Relaxed structures: F-43m ZnSe(111)A on Pnma SnSe(100)

8 cells of ZnSe(111)A on 6 of SnSe(100), with [10-1] along [010]; the film is strained by +3.0% and +0.0% in the plane and −0.8% along its normal. The learned potential PET-MAD placed the film on the substrate, for up to three pairs of terminations. DFT then relaxed up to 6 Å on each side of the interface, with the rest of the substrate held and the rest of the film rigid, and the same atoms of each slab alone.

The interface (104 Se, 48 Sn and 56 Zn atoms), relaxed in r2SCAN+rVV10:
208
Lattice="8.2244 0 0 0 13.8242 0 0 0 57.6" pbc="T T F"
Sn 3.068 4.126 6.792
Sn 7.18 4.126 6.792
Sn 3.068 8.734 6.792
Sn 7.18 8.734 6.792
Sn 3.068 13.342 6.792
Sn 7.18 13.342 6.792
Se 1.012 2.27 7.097
Se 5.124 2.27 7.097
Se 1.012 6.878 7.097
Se 5.124 6.878 7.097
Se 1.012 11.486 7.097
Se 5.124 11.486 7.097
Se 3.067 4.575 9.494
Se 7.179 4.575 9.494
Se 3.067 9.184 9.494
Se 7.179 9.184 9.494
Se 3.067 13.792 9.494
Se 7.179 13.792 9.494
Sn 1.01 1.81 9.796
Sn 5.122 1.81 9.796
Sn 1.01 6.418 9.796
Sn 5.122 6.418 9.796
Sn 1.01 11.026 9.796
Sn 5.122 11.026 9.796
Sn 3.084 2.869 12.556
Sn 7.196 2.869 12.556
Sn 3.084 7.477 12.556
Sn 7.196 7.477 12.556
Sn 3.084 12.085 12.556
Sn 7.196 12.085 12.556
Se 1.028 0.089 12.891
Se 5.14 0.089 12.891
Se 1.028 4.697 12.891
Se 5.14 4.697 12.891
Se 1.028 9.305 12.891
Se 5.14 9.305 12.891
Se 3.084 2.393 15.281
Se 7.196 2.393 15.281
Se 3.084 7.001 15.281
Se 7.196 7.001 15.281
Se 3.084 11.609 15.281
Se 7.196 11.609 15.281
Sn 1.028 0.565 15.616
Sn 5.14 0.565 15.616
Sn 1.028 5.173 15.616
Sn 5.14 5.173 15.616
Sn 1.028 9.781 15.616
Sn 5.14 9.781 15.616
Sn 3.084 4.043 18.299
Sn 7.196 4.043 18.299
Sn 3.084 8.651 18.299
Sn 7.196 8.651 18.299
Sn 3.084 13.259 18.299
Sn 7.196 13.259 18.299
Se 1.028 2.216 18.634
Se 5.14 2.216 18.634
Se 1.028 6.824 18.634
Se 5.14 6.824 18.634
Se 1.028 11.432 18.634
Se 5.14 11.432 18.634
Se 3.084 4.519 21.024
Se 7.196 4.519 21.024
Se 3.084 9.128 21.024
Se 7.196 9.128 21.024
Se 3.084 13.736 21.024
Se 7.196 13.736 21.024
Sn 1.028 1.739 21.359
Sn 5.14 1.739 21.359
Sn 1.028 6.347 21.359
Sn 5.14 6.347 21.359
Sn 1.028 10.955 21.359
Sn 5.14 10.955 21.359
Sn 3.053 2.881 23.94
Sn 7.194 2.881 23.937
Sn 3.066 12.005 24.115
Sn 7.166 12.005 24.115
Se 5.117 0.03 24.333
Se 1.01 4.715 24.305
Se 5.122 4.722 24.311
Sn 3.083 7.401 24.297
Sn 7.137 7.403 24.293
Se 1.004 0.022 24.354
Se 1 9.245 24.534
Se 5.112 9.243 24.593
Se 3.065 2.386 26.621
Se 7.174 2.386 26.616
Se 3.061 11.68 26.855
Se 7.152 11.681 26.854
Sn 1.007 0.558 27.029
Sn 5.12 0.55 26.992
Se 3.048 6.799 27.046
Se 7.176 6.797 27.044
Sn 1 4.824 27.119
Sn 5.113 4.893 27.061
Sn 0.994 9.896 27.139
Sn 5.105 9.803 27.352
Zn 2.891 6.787 29.776
Zn 7.235 6.784 29.77
Zn 5.043 3.097 30.122
Zn 0.944 9.92 30.059
Zn 3.121 13.615 30.143
Zn 6.964 13.617 30.141
Se 2.869 2.146 30.236
Se 7.219 2.148 30.234
Se 0.949 5.443 30.251
Se 5.058 5.57 30.32
Se 3.15 9.1 30.292
Se 6.965 9.096 30.288
Se 5.044 12.233 30.274
Se 0.932 12.424 30.305
Zn 2.978 2.1 32.699
Zn 7.107 2.101 32.697
Zn 0.937 5.569 32.701
Zn 2.998 9.003 32.722
Zn 7.097 9.002 32.721
Zn 5.044 12.442 32.728
Zn 5.049 5.57 32.801
Zn 0.931 12.455 32.793
Se 0.93 0.974 33.523
Se 5.043 0.967 33.511
Se 2.985 4.426 33.518
Se 7.112 4.426 33.517
Se 0.935 7.887 33.521
Se 5.047 7.894 33.54
Se 2.989 11.333 33.537
Se 7.098 11.333 33.537
Zn 0.934 0.994 35.971
Zn 5.046 0.994 35.971
Zn 2.99 4.45 35.971
Zn 7.102 4.45 35.971
Zn 0.934 7.906 35.971
Zn 5.046 7.906 35.971
Zn 2.99 11.362 35.971
Zn 7.102 11.362 35.971
Se 0.933 3.319 36.758
Se 5.045 3.319 36.758
Se 2.989 6.775 36.758
Se 7.101 6.775 36.758
Se 0.933 10.231 36.758
Se 5.045 10.231 36.758
Se 2.989 13.687 36.758
Se 7.101 13.687 36.758
Zn 0.934 3.298 39.205
Zn 5.046 3.298 39.205
Zn 2.99 6.754 39.205
Zn 7.102 6.754 39.205
Zn 0.934 10.21 39.205
Zn 5.046 10.21 39.205
Zn 2.99 13.666 39.205
Zn 7.102 13.666 39.205
Se 2.989 2.167 39.991
Se 7.101 2.167 39.991
Se 0.933 5.623 39.991
Se 5.045 5.623 39.991
Se 2.989 9.079 39.991
Se 7.101 9.079 39.991
Se 0.933 12.535 39.991
Se 5.045 12.535 39.991
Zn 2.99 2.146 42.439
Zn 7.102 2.146 42.439
Zn 0.934 5.602 42.439
Zn 5.046 5.602 42.439
Zn 2.99 9.058 42.439
Zn 7.102 9.058 42.439
Zn 0.934 12.514 42.439
Zn 5.046 12.514 42.439
Se 0.933 1.015 43.225
Se 5.045 1.015 43.225
Se 2.989 4.471 43.225
Se 7.101 4.471 43.225
Se 0.933 7.927 43.225
Se 5.045 7.927 43.225
Se 2.989 11.383 43.225
Se 7.101 11.383 43.225
Zn 0.934 0.994 45.673
Zn 5.046 0.994 45.673
Zn 2.99 4.45 45.673
Zn 7.102 4.45 45.673
Zn 0.934 7.906 45.673
Zn 5.046 7.906 45.673
Zn 2.99 11.362 45.673
Zn 7.102 11.362 45.673
Se 2.99 6.786 46.147
Se 7.102 13.698 46.147
Se 0.932 3.325 46.537
Se 5.044 3.324 46.537
Se 7.1 6.776 46.538
Se 0.932 10.236 46.537
Se 5.045 10.237 46.537
Se 2.988 13.688 46.538
Zn 2.98 6.826 48.434
Zn 7.093 13.738 48.434
Zn 2.979 0.027 49.045
Zn 7.092 6.939 49.045
Zn 1.066 3.28 49.05
Zn 4.901 3.271 49.051
Zn 0.788 10.183 49.051
Zn 5.179 10.192 49.05
Se 7.096 2.121 49.744
Se 1.039 5.729 49.733
Se 4.923 5.721 49.732
Se 2.983 9.033 49.744
Se 0.811 12.633 49.732
Se 5.152 12.641 49.733
Se 2.979 2.204 50.033
Se 7.091 9.116 50.033
Zn 2.988 6.808 50.808
Zn 7.1 13.72 50.808

The strained slab of F-43m ZnSe(111)A alone (56 Se and 56 Zn atoms), relaxed in r2SCAN+rVV10:
112
Lattice="8.2244 0 0 0 13.8242 0 0 0 34.56" pbc="T T F"
Se 2.837 2.164 7.03
Se 7.212 2.162 7.033
Zn 5.024 3.047 6.975
Se 0.915 5.338 7.04
Zn 2.824 6.734 6.972
Zn 7.231 6.738 6.972
Se 3.102 9.075 7.032
Se 6.951 9.078 7.03
Zn 0.913 9.96 6.972
Se 5.026 12.249 7.04
Zn 3.118 13.648 6.971
Zn 6.935 13.646 6.971
Se 5.028 5.536 7.076
Se 0.914 12.446 7.074
Zn 2.969 2.104 9.481
Zn 7.097 2.105 9.484
Zn 0.921 5.543 9.487
Zn 2.986 9.016 9.483
Zn 7.081 9.016 9.482
Zn 5.033 12.455 9.487
Zn 5.033 5.556 9.565
Zn 0.921 12.468 9.565
Se 0.92 0.977 10.31
Se 5.032 0.969 10.3
Se 2.975 4.423 10.312
Se 7.09 4.423 10.312
Se 0.92 7.88 10.3
Se 5.033 7.89 10.31
Se 2.978 11.337 10.313
Se 7.087 11.336 10.312
Zn 0.925 0.988 12.752
Zn 5.037 0.988 12.752
Zn 2.981 4.444 12.752
Zn 7.093 4.444 12.752
Zn 0.925 7.9 12.752
Zn 5.037 7.9 12.752
Zn 2.981 11.356 12.752
Zn 7.093 11.356 12.752
Se 0.924 3.313 13.538
Se 5.036 3.313 13.538
Se 2.98 6.769 13.538
Se 7.092 6.769 13.538
Se 0.924 10.225 13.538
Se 5.036 10.225 13.538
Se 2.98 13.681 13.538
Se 7.092 13.681 13.538
Zn 0.925 3.292 15.985
Zn 5.037 3.292 15.985
Zn 2.981 6.748 15.985
Zn 7.093 6.748 15.985
Zn 0.925 10.204 15.985
Zn 5.037 10.204 15.985
Zn 2.981 13.66 15.985
Zn 7.093 13.66 15.985
Se 2.98 2.161 16.772
Se 7.092 2.161 16.772
Se 0.924 5.617 16.772
Se 5.036 5.617 16.772
Se 2.98 9.073 16.772
Se 7.092 9.073 16.772
Se 0.924 12.529 16.772
Se 5.036 12.529 16.772
Zn 2.981 2.14 19.219
Zn 7.093 2.14 19.219
Zn 0.925 5.596 19.219
Zn 5.037 5.596 19.219
Zn 2.981 9.052 19.219
Zn 7.093 9.052 19.219
Zn 0.925 12.508 19.219
Zn 5.037 12.508 19.219
Se 0.924 1.009 20.005
Se 5.036 1.009 20.005
Se 2.98 4.465 20.005
Se 7.092 4.465 20.005
Se 0.924 7.921 20.005
Se 5.036 7.921 20.005
Se 2.98 11.377 20.005
Se 7.092 11.377 20.005
Zn 0.925 0.988 22.453
Zn 5.037 0.988 22.453
Zn 2.981 4.444 22.453
Zn 7.093 4.444 22.453
Zn 0.925 7.9 22.453
Zn 5.037 7.9 22.453
Zn 2.981 11.356 22.453
Zn 7.093 11.356 22.453
Se 2.98 6.78 22.928
Se 7.093 13.692 22.928
Se 0.923 3.319 23.317
Se 5.035 3.318 23.317
Se 7.091 6.77 23.318
Se 0.923 10.23 23.317
Se 5.035 10.231 23.317
Se 2.978 13.682 23.318
Zn 2.971 6.82 25.215
Zn 7.083 13.732 25.215
Zn 2.97 0.021 25.825
Zn 1.057 3.274 25.831
Zn 4.892 3.265 25.831
Zn 7.082 6.933 25.825
Zn 0.779 10.177 25.831
Zn 5.17 10.186 25.831
Se 7.087 2.115 26.524
Se 1.03 5.723 26.513
Se 4.914 5.715 26.512
Se 2.974 9.027 26.524
Se 0.802 12.627 26.512
Se 5.143 12.635 26.513
Se 2.97 2.198 26.813
Se 7.082 9.11 26.813
Zn 2.978 6.802 27.589
Zn 7.091 13.714 27.589

The interface (104 Se, 48 Sn and 56 Zn atoms), relaxed in r2SCAN+rVV10:
208
Lattice="8.2244 0 0 0 13.8242 0 0 0 60.48" pbc="T T F"
Sn 3.068 4.126 7.462
Sn 7.18 4.126 7.462
Sn 3.068 8.734 7.462
Sn 7.18 8.734 7.462
Sn 3.068 13.342 7.462
Sn 7.18 13.342 7.462
Se 1.012 2.27 7.767
Se 5.124 2.27 7.767
Se 1.012 6.878 7.767
Se 5.124 6.878 7.767
Se 1.012 11.486 7.767
Se 5.124 11.486 7.767
Se 3.067 4.575 10.164
Se 7.179 4.575 10.164
Se 3.067 9.184 10.164
Se 7.179 9.184 10.164
Se 3.067 13.792 10.164
Se 7.179 13.792 10.164
Sn 1.01 1.81 10.467
Sn 5.122 1.81 10.467
Sn 1.01 6.418 10.467
Sn 5.122 6.418 10.467
Sn 1.01 11.026 10.467
Sn 5.122 11.026 10.467
Sn 3.084 2.869 13.226
Sn 7.196 2.869 13.226
Sn 3.084 7.477 13.226
Sn 7.196 7.477 13.226
Sn 3.084 12.085 13.226
Sn 7.196 12.085 13.226
Se 1.028 0.089 13.562
Se 5.14 0.089 13.562
Se 1.028 4.697 13.562
Se 5.14 4.697 13.562
Se 1.028 9.305 13.562
Se 5.14 9.305 13.562
Se 3.084 2.393 15.951
Se 7.196 2.393 15.951
Se 3.084 7.001 15.951
Se 7.196 7.001 15.951
Se 3.084 11.609 15.951
Se 7.196 11.609 15.951
Sn 1.028 0.565 16.286
Sn 5.14 0.565 16.286
Sn 1.028 5.173 16.286
Sn 5.14 5.173 16.286
Sn 1.028 9.781 16.286
Sn 5.14 9.781 16.286
Sn 3.084 4.043 18.969
Sn 7.196 4.043 18.969
Sn 3.084 8.651 18.969
Sn 7.196 8.651 18.969
Sn 3.084 13.259 18.969
Sn 7.196 13.259 18.969
Se 1.028 2.216 19.305
Se 5.14 2.216 19.305
Se 1.028 6.824 19.305
Se 5.14 6.824 19.305
Se 1.028 11.432 19.305
Se 5.14 11.432 19.305
Se 3.084 4.519 21.694
Se 7.196 4.519 21.694
Se 3.084 9.128 21.694
Se 7.196 9.128 21.694
Se 3.084 13.736 21.694
Se 7.196 13.736 21.694
Sn 1.028 1.739 22.029
Sn 5.14 1.739 22.029
Sn 1.028 6.347 22.029
Sn 5.14 6.347 22.029
Sn 1.028 10.955 22.029
Sn 5.14 10.955 22.029
Sn 7.224 7.425 24.702
Sn 3.104 2.792 24.774
Sn 7.226 2.795 24.783
Sn 3.116 7.409 24.782
Sn 3.116 12.002 24.83
Sn 7.217 12.002 24.788
Se 5.164 4.644 24.98
Se 1.062 9.273 24.955
Se 1.053 0.024 25.13
Se 5.168 0.042 25.123
Se 1.057 4.648 25.115
Se 5.167 9.258 25.129
Se 7.229 6.963 27.397
Se 3.111 2.343 27.506
Se 7.218 2.351 27.513
Se 3.117 6.96 27.507
Se 3.123 11.529 27.539
Se 7.241 11.527 27.475
Sn 5.174 5.077 27.672
Sn 1.067 9.633 27.668
Sn 1.05 0.501 27.796
Sn 5.165 0.496 27.793
Sn 1.045 5.13 27.787
Sn 5.195 9.696 27.815
Se 6.139 6.115 30.678
Se 0.013 10.09 30.753
Zn 6.789 8.309 31.189
Zn 4.445 6.137 32.38
Zn 7.553 11.628 32.567
Zn 1.256 8.958 32.692
Zn 7.514 5.454 32.756
Zn 1.115 2.094 33.223
Zn 5.519 1.933 33.265
Se 1.423 4.399 33.304
Se 3.392 7.978 33.334
Zn 3.548 12.37 33.301
Se 7.491 0.602 33.368
Se 3.334 0.917 33.423
Se 5.427 11.007 33.432
Se 5.49 4.259 33.61
Se 7.528 7.76 33.592
Se 1.471 11.266 33.661
Zn 1.32 4.372 35.787
Zn 3.364 7.777 35.765
Zn 7.494 0.852 35.907
Zn 5.451 11.22 35.86
Zn 3.388 0.879 35.967
Zn 5.441 4.333 36.028
Zn 7.505 7.772 35.984
Zn 1.334 11.219 36.056
Se 3.385 3.198 36.71
Se 7.498 3.198 36.71
Se 1.329 6.654 36.71
Se 5.442 6.654 36.71
Se 3.385 10.11 36.71
Se 7.498 10.11 36.71
Se 1.329 13.566 36.71
Se 5.442 13.566 36.71
Zn 3.386 3.177 39.158
Zn 7.498 3.177 39.158
Zn 1.33 6.633 39.158
Zn 5.442 6.633 39.158
Zn 3.386 10.089 39.158
Zn 7.498 10.089 39.158
Zn 1.33 13.545 39.158
Zn 5.442 13.545 39.158
Se 1.329 2.046 39.944
Se 5.442 2.046 39.944
Se 3.385 5.502 39.944
Se 7.498 5.502 39.944
Se 1.329 8.958 39.944
Se 5.442 8.958 39.944
Se 3.385 12.414 39.944
Se 7.498 12.414 39.944
Zn 1.33 2.025 42.391
Zn 5.442 2.025 42.391
Zn 3.386 5.481 42.391
Zn 7.498 5.481 42.391
Zn 1.33 8.937 42.391
Zn 5.442 8.937 42.391
Zn 3.386 12.393 42.391
Zn 7.498 12.393 42.391
Se 3.385 0.894 43.178
Se 7.498 0.894 43.178
Se 1.329 4.35 43.178
Se 5.442 4.35 43.178
Se 3.385 7.806 43.178
Se 7.498 7.806 43.178
Se 1.329 11.262 43.178
Se 5.442 11.262 43.178
Zn 3.386 0.873 45.625
Zn 7.498 0.873 45.625
Zn 1.33 4.329 45.625
Zn 5.442 4.329 45.625
Zn 3.386 7.785 45.625
Zn 7.498 7.785 45.625
Zn 1.33 11.241 45.625
Zn 5.442 11.241 45.625
Se 3.385 3.198 46.411
Se 7.498 3.198 46.411
Se 1.329 6.654 46.411
Se 5.442 6.654 46.411
Se 3.385 10.11 46.411
Se 7.498 10.11 46.411
Se 1.329 13.566 46.411
Se 5.442 13.566 46.411
Zn 5.438 6.668 48.848
Zn 1.326 13.58 48.848
Zn 3.402 3.199 48.862
Zn 7.473 3.197 48.863
Zn 1.326 6.683 48.864
Zn 3.361 10.109 48.863
Zn 7.514 10.111 48.862
Zn 5.439 13.595 48.864
Se 1.325 2.102 49.648
Se 5.435 2.08 49.625
Se 1.323 8.992 49.625
Se 5.437 9.014 49.648
Se 3.37 5.529 49.654
Se 7.504 5.529 49.653
Se 3.392 12.441 49.653
Se 7.482 12.442 49.654
Zn 1.319 1.612 52.031
Zn 3.836 5.804 52.025
Zn 7.03 5.801 52.023
Zn 5.431 8.524 52.031
Zn 2.918 12.713 52.023
Zn 7.948 12.716 52.025
Zn 5.432 2.091 52.079
Zn 1.319 9.003 52.079
Se 3.399 0.989 53.016
Se 7.465 0.99 53.02
Se 5.432 4.372 53.036
Se 3.353 7.902 53.02
Se 7.511 7.901 53.016
Se 1.32 11.284 53.036

The strained slab of F-43m ZnSe(111)A alone (56 Se and 56 Zn atoms), relaxed in r2SCAN+rVV10:
112
Lattice="8.2244 0 0 0 13.8242 0 0 0 35.84" pbc="T T F"
Se 6.184 5.972 6.691
Se 0.107 9.875 6.721
Zn 6.917 8.108 7.275
Zn 4.526 6.119 8.425
Zn 7.547 11.268 8.55
Zn 7.518 5.385 8.843
Zn 1.321 8.875 8.767
Zn 5.533 1.917 9.424
Zn 1.086 2.087 9.389
Se 1.438 4.381 9.415
Se 3.444 7.919 9.424
Zn 3.538 12.362 9.385
Se 7.489 0.586 9.508
Se 3.333 0.906 9.537
Se 5.412 10.977 9.527
Se 5.484 4.251 9.721
Se 7.564 7.713 9.683
Se 1.461 11.213 9.716
Zn 1.325 4.359 11.895
Zn 3.378 7.759 11.866
Zn 7.502 0.843 12.008
Zn 5.466 11.211 11.962
Zn 3.395 0.864 12.076
Zn 5.45 4.321 12.138
Zn 7.51 7.758 12.09
Zn 1.339 11.208 12.127
Se 3.394 3.185 12.808
Se 7.506 3.185 12.808
Se 1.338 6.641 12.808
Se 5.45 6.641 12.808
Se 3.394 10.097 12.808
Se 7.506 10.097 12.808
Se 1.338 13.553 12.808
Se 5.45 13.553 12.808
Zn 3.394 3.164 15.255
Zn 7.507 3.164 15.255
Zn 1.338 6.62 15.255
Zn 5.451 6.62 15.255
Zn 3.394 10.076 15.255
Zn 7.507 10.076 15.255
Zn 1.338 13.533 15.255
Zn 5.451 13.533 15.255
Se 1.338 2.033 16.042
Se 5.45 2.033 16.042
Se 3.394 5.489 16.042
Se 7.506 5.489 16.042
Se 1.338 8.945 16.042
Se 5.45 8.945 16.042
Se 3.394 12.401 16.042
Se 7.506 12.401 16.042
Zn 1.338 2.012 18.489
Zn 5.451 2.012 18.489
Zn 3.394 5.468 18.489
Zn 7.507 5.468 18.489
Zn 1.338 8.925 18.489
Zn 5.451 8.925 18.489
Zn 3.394 12.38 18.489
Zn 7.507 12.38 18.489
Se 3.394 0.881 19.275
Se 7.506 0.881 19.275
Se 1.338 4.337 19.275
Se 5.45 4.337 19.275
Se 3.394 7.793 19.275
Se 7.506 7.793 19.275
Se 1.338 11.249 19.275
Se 5.45 11.249 19.275
Zn 3.394 0.86 21.723
Zn 7.507 0.86 21.723
Zn 1.338 4.316 21.723
Zn 5.451 4.316 21.723
Zn 3.394 7.772 21.723
Zn 7.507 7.772 21.723
Zn 1.338 11.228 21.723
Zn 5.451 11.228 21.723
Se 3.394 3.185 22.509
Se 7.506 3.185 22.509
Se 1.338 6.641 22.509
Se 5.45 6.641 22.509
Se 3.394 10.097 22.509
Se 7.506 10.097 22.509
Se 1.338 13.553 22.509
Se 5.45 13.553 22.509
Zn 5.446 6.655 24.946
Zn 1.334 13.567 24.946
Zn 3.41 3.186 24.96
Zn 7.481 3.184 24.961
Zn 1.335 6.67 24.962
Zn 3.369 10.097 24.961
Zn 7.522 10.098 24.96
Zn 5.447 13.582 24.962
Se 1.333 2.089 25.746
Se 5.444 2.067 25.723
Se 1.331 8.979 25.723
Se 5.446 9.001 25.746
Se 3.378 5.517 25.752
Se 7.512 5.516 25.751
Se 3.4 12.429 25.751
Se 7.491 12.429 25.752
Zn 1.327 1.599 28.128
Zn 3.844 5.791 28.123
Zn 7.038 5.788 28.12
Zn 5.44 8.511 28.128
Zn 2.926 12.7 28.12
Zn 7.957 12.703 28.123
Zn 5.44 2.078 28.177
Zn 1.328 8.99 28.177
Se 3.407 0.976 29.114
Se 7.473 0.977 29.118
Se 5.441 4.359 29.134
Se 3.361 7.889 29.118
Se 7.519 7.888 29.114
Se 1.328 11.271 29.134
